Relaxed structures: Pmmm KAuO2(010) on Fm-3m MgO(100)

2 cells of KAuO2(010) on 4 of MgO(100), with [100] along [011]; the film is strained by +1.9% and −2.2% in the plane and −0.5% along its normal. The learned potential PET-MAD placed the film on the substrate, for up to three pairs of terminations. DFT then relaxed up to 6 Å on each side of the interface, with the rest of the substrate held and the rest of the film rigid, and the same atoms of each slab alone.

The interface (14 Au, 14 K, 36 Mg and 64 O atoms), relaxed in r2SCAN+rVV10:
128
Lattice="5.9181 0 0 0 5.9181 0 0 0 57.6" pbc="T T F"
Mg 2.956 0 6.994
Mg 5.915 0 6.994
O 1.477 1.479 6.978
O 4.436 1.479 6.978
Mg 2.956 2.959 6.994
Mg 5.915 2.959 6.994
O 1.477 4.438 6.978
O 4.436 4.438 6.978
O 2.956 -0.001 9.101
O 5.915 -0.001 9.101
Mg 1.477 1.479 9.082
Mg 4.436 1.479 9.082
O 2.956 2.958 9.101
O 5.915 2.958 9.101
Mg 1.477 4.438 9.082
Mg 4.436 4.438 9.082
Mg 2.957 0 11.177
Mg 5.916 0 11.177
O 1.478 1.479 11.194
O 4.437 1.479 11.194
Mg 2.957 2.959 11.177
Mg 5.916 2.959 11.177
O 1.478 4.438 11.194
O 4.437 4.438 11.194
O 0 0 13.277
O 2.959 0 13.277
Mg 1.48 1.48 13.277
Mg 4.439 1.48 13.277
O 0 2.959 13.277
O 2.959 2.959 13.277
Mg 1.48 4.439 13.277
Mg 4.439 4.439 13.277
Mg 0 0 15.369
Mg 2.959 0 15.369
O 1.48 1.48 15.369
O 4.439 1.48 15.369
Mg 0 2.959 15.369
Mg 2.959 2.959 15.369
O 1.48 4.439 15.369
O 4.439 4.439 15.369
O 0 0 17.462
O 2.959 0 17.462
Mg 1.48 1.48 17.462
Mg 4.439 1.48 17.462
O 0 2.959 17.462
O 2.959 2.959 17.462
Mg 1.48 4.439 17.462
Mg 4.439 4.439 17.462
O 1.48 1.481 19.563
O 4.439 1.48 19.562
Mg 2.961 2.957 19.564
Mg 5.916 2.957 19.564
O 1.48 4.433 19.562
O 4.439 4.433 19.562
Mg 2.96 5.916 19.565
Mg 5.917 5.916 19.565
O 2.961 5.913 21.641
O 5.917 5.913 21.641
Mg 1.48 1.498 21.67
Mg 4.439 1.494 21.678
O 2.964 2.956 21.68
O 5.913 2.956 21.68
Mg 1.48 4.41 21.665
Mg 4.439 4.417 21.677
Mg 0.027 5.902 23.661
Mg 2.933 5.902 23.661
O 1.48 1.446 23.768
O 4.439 1.441 23.806
O 1.48 4.451 23.773
O 4.439 4.477 23.82
Mg 0.012 2.955 23.888
Mg 2.947 2.955 23.889
O 0.013 2.875 26.066
O 2.948 2.875 26.066
K 4.44 0.823 26.341
Au 1.48 3.896 26.924
Au 4.44 3.847 26.953
O 2.972 4.892 27.84
O 5.907 4.893 27.84
K 1.481 5.613 29.763
K 4.44 5.487 29.866
O 0.001 1.256 31.503
O 2.961 1.256 31.503
Au 1.481 2.612 31.546
Au 4.44 2.61 31.55
O 0.004 3.964 31.567
O 2.958 3.964 31.567
K 1.481 5.577 33.294
K 4.44 5.577 33.294
O 0.002 1.265 35.044
O 2.962 1.265 35.044
Au 1.48 2.618 35.046
Au 4.439 2.618 35.046
O 0 3.97 35.046
O 2.959 3.97 35.046
K 1.481 5.577 36.796
K 4.44 5.577 36.796
O 0.002 1.265 38.547
O 2.962 1.265 38.547
Au 1.48 2.618 38.548
Au 4.439 2.618 38.548
O 0 3.97 38.548
O 2.959 3.97 38.548
K 1.481 5.577 40.298
K 4.44 5.577 40.298
O 0.002 1.265 42.049
O 2.962 1.265 42.049
Au 1.48 2.618 42.05
Au 4.439 2.618 42.05
O 0 3.97 42.05
O 2.959 3.97 42.05
K 1.481 5.577 43.8
K 4.44 5.577 43.8
O 2.96 1.262 45.54
O 5.917 1.262 45.54
Au 1.479 2.619 45.54
Au 4.438 2.618 45.534
O 2.958 3.975 45.541
O 5.916 3.975 45.541
K 1.482 5.578 47.22
K 4.441 5.577 47.426
O 0.01 1.269 49.045
Au 1.483 2.619 49.003
O 0.008 3.966 49.044
O 2.958 3.967 49.049
O 2.955 1.268 49.051
Au 4.441 2.616 49.056
K 1.484 5.575 50.564

The strained slab of Pmmm KAuO2(010) alone (14 Au, 14 K and 28 O atoms), relaxed in r2SCAN+rVV10:
56
Lattice="5.9181 0 0 0 5.9181 0 0 0 38.4" pbc="T T F"
K 4.441 5.536 7.233
O 2.965 1.231 8.693
O 5.917 1.231 8.692
Au 1.482 2.577 8.69
Au 4.441 2.577 8.73
O 2.965 3.923 8.694
O 5.917 3.923 8.692
K 1.481 5.536 10.322
K 4.44 5.536 10.54
O 0.002 1.221 12.198
O 2.958 1.221 12.198
Au 1.48 2.578 12.198
Au 4.439 2.578 12.202
O 0.002 3.933 12.198
O 2.958 3.934 12.198
K 1.48 5.536 13.948
K 4.439 5.536 13.948
O 0.002 1.225 15.698
O 2.961 1.225 15.698
Au 1.48 2.577 15.699
Au 4.439 2.577 15.699
O 2.958 3.929 15.699
O 5.917 3.929 15.699
K 1.48 5.536 17.45
K 4.439 5.536 17.45
O 0.002 1.225 19.2
O 2.961 1.225 19.2
Au 1.48 2.577 19.201
Au 4.439 2.577 19.201
O 2.958 3.929 19.201
O 5.917 3.929 19.201
K 1.48 5.536 20.952
K 4.439 5.536 20.952
O 0.002 1.225 22.702
O 2.961 1.225 22.702
Au 1.48 2.577 22.703
Au 4.439 2.577 22.703
O 2.958 3.929 22.703
O 5.917 3.929 22.703
K 1.48 5.536 24.454
K 4.439 5.536 24.454
O 2.959 1.221 26.194
O 5.917 1.221 26.193
Au 1.478 2.578 26.193
Au 4.438 2.578 26.187
O 2.958 3.935 26.195
O 5.915 3.934 26.195
K 1.481 5.537 27.874
K 4.44 5.537 28.079
O 0.009 1.228 29.698
O 2.955 1.227 29.704
Au 1.482 2.578 29.657
Au 4.441 2.576 29.709
O 0.007 3.926 29.698
O 2.957 3.927 29.703
K 1.484 5.534 31.218
